Relaxed structures: P213 PdGa(100) on P6/mmm YCu5(10-10)

4 cells of PdGa(100) on 5 of YCu5(10-10), with [010] along [1-210]; the film is strained by +2.5% and +2.2% in the plane and −2.1% along its normal. The learned potential PET-MAD placed the film on the substrate, for up to three pairs of terminations. DFT then relaxed up to 6 Å on each side of the interface, with the rest of the substrate held and the rest of the film rigid, and the same atoms of each slab alone.

The interface (75 Cu, 40 Ga, 40 Pd and 15 Y atoms), relaxed in r2SCAN+rVV10:
170
Lattice="0 4.9949 0 -20.0506 0 0 0 0 38.4" pbc="T T F"
Cu -16.046 0 7.411
Cu -12.036 0 7.411
Cu -8.026 0 7.411
Cu -4.015 0 7.411
Cu -0.005 0 7.411
Cu -18.049 1.204 8.101
Cu -14.039 1.204 8.101
Cu -10.029 1.204 8.101
Cu -6.019 1.204 8.101
Cu -2.009 1.204 8.101
Cu -18.05 3.792 8.101
Cu -14.04 3.792 8.101
Cu -10.03 3.792 8.101
Cu -6.02 3.792 8.101
Cu -2.009 3.792 8.101
Cu -16.044 2.498 8.587
Cu -12.034 2.498 8.587
Cu -8.024 2.498 8.587
Cu -4.014 2.498 8.587
Cu -0.004 2.498 8.587
Y -16.048 0.002 10.131
Y -12.037 0.002 10.131
Y -8.027 0.002 10.131
Y -4.017 0.002 10.131
Y -0.007 0.002 10.131
Cu -18.047 2.499 10.162
Cu -14.037 2.499 10.162
Cu -10.027 2.499 10.162
Cu -6.017 2.499 10.162
Cu -2.007 2.499 10.162
Cu -16.04 2.498 11.6
Cu -12.03 2.498 11.6
Cu -8.02 2.498 11.6
Cu -4.01 2.498 11.6
Cu 0 2.498 11.6
Cu -18.046 1.249 12.293
Cu -14.036 1.249 12.293
Cu -10.025 1.249 12.293
Cu -6.015 1.249 12.293
Cu -2.005 1.249 12.293
Cu -18.046 3.746 12.293
Cu -14.036 3.746 12.293
Cu -10.025 3.746 12.293
Cu -6.015 3.746 12.293
Cu -2.005 3.746 12.293
Cu -16.041 0 13.014
Cu -12.03 0 13.014
Cu -8.02 0 13.014
Cu -4.01 0 13.014
Cu 0 0 13.014
Cu -10.029 0.018 14.443
Cu -1.998 0.019 14.434
Y -20.041 2.487 14.445
Y -16.033 2.465 14.448
Cu -18.039 4.963 14.447
Cu -6.014 0.056 14.455
Y -12.03 2.488 14.462
Y -8.021 2.522 14.459
Y -4.009 2.52 14.456
Cu -14.033 4.964 14.455
Cu -8.027 0.052 15.905
Cu -3.996 0.05 15.897
Cu -16.035 4.925 15.909
Cu -20.041 4.973 15.884
Cu -12.032 4.97 15.903
Cu -14.028 1.149 16.628
Cu -18.04 1.151 16.606
Cu -10.011 1.267 16.608
Cu -2.012 1.27 16.583
Cu -6.008 1.375 16.627
Cu -18.038 3.67 16.615
Cu -14.03 3.666 16.634
Cu -10.038 3.778 16.599
Cu -1.979 3.781 16.575
Cu -6.011 3.898 16.619
Cu -20.018 2.429 17.288
Cu -16.037 2.383 17.267
Cu -12.053 2.431 17.332
Cu -7.994 2.652 17.327
Cu -4.013 2.666 17.311
Cu -1.991 2.53 18.649
Cu -17.962 2.267 18.747
Cu -10.006 2.534 18.682
Y -7.953 0.196 18.808
Y -4.056 0.217 18.796
Cu -14.127 2.258 18.779
Cu -5.993 2.809 18.772
Y -16.009 4.849 18.805
Y -11.985 4.912 18.805
Y -0.027 4.909 18.779
Ga -16.085 2.368 20.637
Pd -8.415 2.966 20.634
Pd -3.574 2.985 20.608
Ga -11.127 2.289 20.734
Ga -0.916 2.296 20.749
Ga -5.976 1.905 20.894
Pd -18.531 3.479 20.853
Pd -13.537 3.473 20.866
Ga -18.532 0.908 21.325
Ga -13.705 0.907 21.351
Pd -6.023 4.467 21.557
Pd -10.992 4.732 21.63
Pd -1.019 4.758 21.62
Ga -3.529 0.432 21.707
Ga -8.55 0.453 21.692
Pd -16.037 4.791 21.7
Pd -2.099 2.183 23.043
Pd -7.13 2.134 23.114
Pd -17.131 2.23 23.065
Pd -12.151 2.201 23.056
Ga -9.568 3.146 23.084
Ga -4.544 3.122 23.121
Ga -19.634 3.239 23.159
Ga -14.636 3.231 23.191
Ga -12.092 4.779 23.941
Pd -4.637 0.715 24.047
Pd -19.644 0.799 24.024
Pd -14.621 0.795 24.039
Ga -7.038 4.692 23.973
Ga -17.124 4.815 23.989
Ga -2.031 4.757 24.005
Pd -9.637 0.753 24.052
Pd -8.554 3.249 25.448
Pd -3.528 3.245 25.44
Pd -18.562 3.264 25.444
Ga -6.096 2.246 25.519
Ga -16.12 2.258 25.511
Ga -11.106 2.261 25.499
Ga -1.094 2.251 25.503
Pd -13.531 3.268 25.455
Ga -18.642 0.668 26.377
Ga -13.629 0.668 26.377
Ga -8.617 0.668 26.377
Ga -3.604 0.668 26.377
Pd -16.077 4.693 26.438
Pd -11.064 4.693 26.438
Pd -6.052 4.693 26.438
Pd -1.039 4.693 26.438
Pd -17.126 2.204 27.816
Pd -12.113 2.204 27.816
Pd -7.101 2.204 27.816
Pd -2.088 2.204 27.816
Ga -19.59 3.177 27.884
Ga -14.578 3.177 27.884
Ga -9.565 3.177 27.884
Ga -4.552 3.177 27.884
Pd -19.61 0.771 28.74
Pd -14.598 0.771 28.74
Pd -9.585 0.771 28.74
Pd -4.572 0.771 28.74
Ga -17.096 4.746 28.728
Ga -12.083 4.746 28.728
Ga -7.07 4.746 28.728
Ga -2.058 4.746 28.728
Pd -18.586 3.23 30.213
Pd -13.573 3.23 30.213
Pd -8.56 3.23 30.213
Pd -3.548 3.23 30.213
Ga -16.104 2.323 30.413
Ga -11.091 2.323 30.413
Ga -6.079 2.323 30.413
Ga -1.066 2.323 30.413
Pd -16.02 4.798 30.999
Pd -11.007 4.798 30.999
Pd -5.994 4.798 30.999
Pd -0.982 4.798 30.999
Ga -18.451 0.688 31.054
Ga -13.439 0.688 31.054
Ga -8.426 0.688 31.054
Ga -3.414 0.688 31.054

The strained slab of P213 PdGa(100) alone (40 Ga and 40 Pd atoms), relaxed in r2SCAN+rVV10:
80
Lattice="0 4.9949 0 -20.0506 0 0 0 0 24" pbc="T T F"
Ga -15.92 2.239 6.918
Ga -10.906 2.237 6.918
Ga -5.894 2.238 6.918
Ga -0.881 2.238 6.918
Pd -18.503 3.121 6.934
Pd -13.491 3.12 6.934
Pd -8.478 3.119 6.934
Pd -3.465 3.119 6.934
Ga -18.571 0.579 7.523
Ga -13.558 0.58 7.524
Ga -8.545 0.579 7.523
Ga -3.533 0.579 7.524
Pd -16.044 4.705 7.687
Pd -11.032 4.703 7.687
Pd -6.019 4.704 7.687
Pd -1.007 4.704 7.687
Pd -17.112 2.15 9.174
Pd -12.099 2.15 9.174
Pd -7.086 2.15 9.174
Pd -2.073 2.15 9.174
Ga -19.576 3.224 9.229
Ga -14.563 3.224 9.229
Ga -9.55 3.224 9.229
Ga -4.537 3.224 9.228
Ga -17.056 4.748 10.034
Ga -12.043 4.748 10.034
Ga -7.03 4.748 10.034
Ga -2.018 4.748 10.034
Pd -19.621 0.77 10.081
Pd -14.609 0.77 10.081
Pd -9.596 0.77 10.081
Pd -4.583 0.77 10.081
Pd -18.536 3.264 11.516
Pd -13.524 3.264 11.516
Pd -8.511 3.264 11.516
Pd -3.498 3.264 11.516
Ga -16.09 2.253 11.567
Ga -11.077 2.253 11.567
Ga -6.065 2.253 11.567
Ga -1.052 2.253 11.567
Ga -18.618 0.677 12.431
Ga -13.605 0.677 12.431
Ga -8.593 0.677 12.431
Ga -3.58 0.677 12.431
Pd -16.053 4.702 12.492
Pd -11.04 4.702 12.492
Pd -6.028 4.702 12.492
Pd -1.015 4.702 12.492
Pd -17.102 2.213 13.869
Pd -12.089 2.213 13.869
Pd -7.077 2.213 13.869
Pd -2.064 2.213 13.869
Ga -19.566 3.187 13.938
Ga -14.553 3.187 13.938
Ga -9.541 3.187 13.938
Ga -4.528 3.187 13.938
Pd -19.586 0.781 14.794
Pd -14.574 0.781 14.794
Pd -9.561 0.781 14.794
Pd -4.548 0.781 14.794
Ga -17.072 4.755 14.781
Ga -12.059 4.755 14.781
Ga -7.046 4.755 14.781
Ga -2.034 4.755 14.781
Pd -18.562 3.239 16.267
Pd -13.549 3.239 16.267
Pd -8.536 3.239 16.267
Pd -3.524 3.239 16.267
Ga -16.08 2.332 16.467
Ga -11.067 2.332 16.467
Ga -6.055 2.332 16.467
Ga -1.042 2.332 16.467
Ga -18.427 0.697 17.107
Ga -13.415 0.697 17.107
Ga -8.402 0.697 17.107
Ga -3.39 0.697 17.107
Pd -15.996 4.807 17.052
Pd -10.983 4.807 17.052
Pd -5.97 4.807 17.052
Pd -0.958 4.807 17.052

The interface (75 Cu, 40 Ga, 40 Pd and 15 Y atoms), relaxed in r2SCAN+rVV10:
170
Lattice="0 4.9949 0 -20.0506 0 0 0 0 36" pbc="T T F"
Y -16.042 2.497 6.537
Y -12.032 2.497 6.537
Y -8.022 2.497 6.537
Y -4.012 2.497 6.537
Y -0.002 2.497 6.537
Cu -18.05 4.994 6.522
Cu -14.04 4.994 6.522
Cu -10.03 4.994 6.522
Cu -6.019 4.994 6.522
Cu -2.009 4.994 6.522
Cu -16.044 0 7.91
Cu -12.034 0 7.91
Cu -8.024 0 7.91
Cu -4.014 0 7.91
Cu -0.004 0 7.91
Cu -18.048 1.255 8.61
Cu -14.038 1.255 8.61
Cu -10.028 1.255 8.61
Cu -6.018 1.255 8.61
Cu -2.008 1.255 8.61
Cu -18.048 3.736 8.61
Cu -14.038 3.736 8.61
Cu -10.027 3.736 8.61
Cu -6.017 3.736 8.61
Cu -2.007 3.736 8.61
Cu -16.043 2.498 9.336
Cu -12.033 2.498 9.336
Cu -8.022 2.498 9.336
Cu -4.012 2.498 9.336
Cu -0.002 2.498 9.336
Y -16.04 0.003 10.764
Y -12.03 0.003 10.764
Y -8.02 0.003 10.764
Y -4.01 0.003 10.764
Y 0.001 0.003 10.764
Cu -18.047 2.496 10.765
Cu -14.037 2.496 10.765
Cu -10.027 2.496 10.765
Cu -6.016 2.496 10.765
Cu -2.006 2.496 10.765
Cu -16.041 2.497 12.18
Cu -12.03 2.497 12.18
Cu -8.02 2.497 12.18
Cu -4.01 2.497 12.18
Cu 0 2.497 12.18
Cu -18.046 1.249 12.901
Cu -14.036 1.249 12.901
Cu -10.025 1.249 12.901
Cu -6.015 1.249 12.901
Cu -2.005 1.249 12.901
Cu -18.046 3.746 12.901
Cu -14.036 3.746 12.901
Cu -10.025 3.746 12.901
Cu -6.015 3.746 12.901
Cu -2.005 3.746 12.901
Cu -16.041 0.029 13.632
Cu -12.022 0.004 13.613
Cu -0.013 0.008 13.597
Cu -8.038 4.97 13.647
Cu -3.989 4.973 13.644
Cu -6.011 0.062 15.032
Y -16.031 2.548 15.002
Cu -13.985 4.946 15.048
Cu -18.1 4.951 15.031
Cu -10.068 0.007 15.111
Cu -1.957 0.024 15.108
Y -12.001 2.503 15.113
Y -8.046 2.453 15.067
Y -3.978 2.46 15.057
Y -0.024 2.511 15.084
Cu -16.045 0.075 16.468
Cu -8.019 4.94 16.534
Cu -4.01 4.958 16.544
Cu -20.043 4.979 16.779
Cu -12.041 4.964 16.761
Cu -18.051 1.371 16.944
Cu -6.011 3.56 16.881
Cu -14.035 1.364 16.978
Cu -9.975 3.634 17.178
Cu -2.055 3.65 17.152
Cu -17.944 3.763 17.197
Cu -10.011 1.231 17.341
Cu -2.006 1.261 17.314
Cu -14.145 3.77 17.26
Cu -6.02 1.1 17.352
Cu -16.049 2.353 17.862
Cu -19.97 2.544 17.938
Cu -12.106 2.519 17.973
Cu -4.139 2.549 17.958
Cu -7.893 2.55 17.961
Ga -16.059 4.561 19.026
Pd -3.551 0.141 19.139
Pd -8.434 0.145 19.155
Pd -18.618 0.36 19.226
Ga -5.998 4.236 19.227
Ga -11.025 4.432 19.215
Ga -1.008 4.404 19.227
Pd -13.433 0.426 19.256
Ga -13.712 2.88 19.943
Ga -18.483 2.788 19.951
Pd -5.99 1.736 20.06
Pd -10.967 1.782 20.185
Pd -0.991 1.772 20.174
Ga -8.584 2.623 20.214
Ga -3.461 2.574 20.217
Pd -16.009 1.754 20.288
Pd -12.088 4.224 21.545
Pd -17.102 4.27 21.495
Pd -2.075 4.264 21.546
Ga -14.523 0.24 21.62
Ga -9.512 0.213 21.588
Ga -4.529 0.241 21.592
Ga -19.549 0.292 21.633
Pd -7.056 4.225 21.556
Ga -12.066 1.825 22.457
Ga -7 1.793 22.456
Ga -1.997 1.839 22.511
Ga -17.084 1.889 22.526
Pd -14.594 2.84 22.547
Pd -4.604 2.817 22.541
Pd -19.603 2.861 22.519
Pd -9.613 2.81 22.567
Pd -18.529 0.323 23.936
Pd -13.51 0.322 23.941
Pd -8.502 0.325 23.928
Pd -3.501 0.325 23.925
Ga -16.095 4.331 23.976
Ga -11.077 4.327 23.993
Ga -6.067 4.322 23.998
Ga -1.061 4.321 23.986
Pd -16.043 1.761 24.931
Pd -11.031 1.761 24.931
Pd -6.018 1.761 24.931
Pd -1.005 1.761 24.931
Ga -18.608 2.73 24.87
Ga -13.595 2.73 24.87
Ga -8.583 2.73 24.87
Ga -3.57 2.73 24.87
Pd -17.092 4.267 26.308
Pd -12.079 4.267 26.308
Pd -7.067 4.267 26.308
Pd -2.054 4.267 26.308
Ga -19.556 0.245 26.377
Ga -14.544 0.245 26.377
Ga -9.531 0.245 26.377
Ga -4.518 0.245 26.377
Ga -17.062 1.814 27.22
Ga -12.049 1.814 27.22
Ga -7.036 1.814 27.22
Ga -2.024 1.814 27.22
Pd -19.576 2.834 27.233
Pd -14.564 2.834 27.233
Pd -9.551 2.834 27.233
Pd -4.538 2.834 27.233
Pd -18.552 0.298 28.705
Pd -13.539 0.298 28.705
Pd -8.527 0.298 28.705
Pd -3.514 0.298 28.705
Ga -16.07 4.386 28.906
Ga -11.058 4.386 28.906
Ga -6.045 4.386 28.906
Ga -1.032 4.386 28.906
Pd -15.986 1.866 29.491
Pd -10.973 1.866 29.491
Pd -5.96 1.866 29.491
Pd -0.948 1.866 29.491
Ga -18.418 2.751 29.546
Ga -13.405 2.751 29.546
Ga -8.392 2.751 29.546
Ga -3.38 2.751 29.546
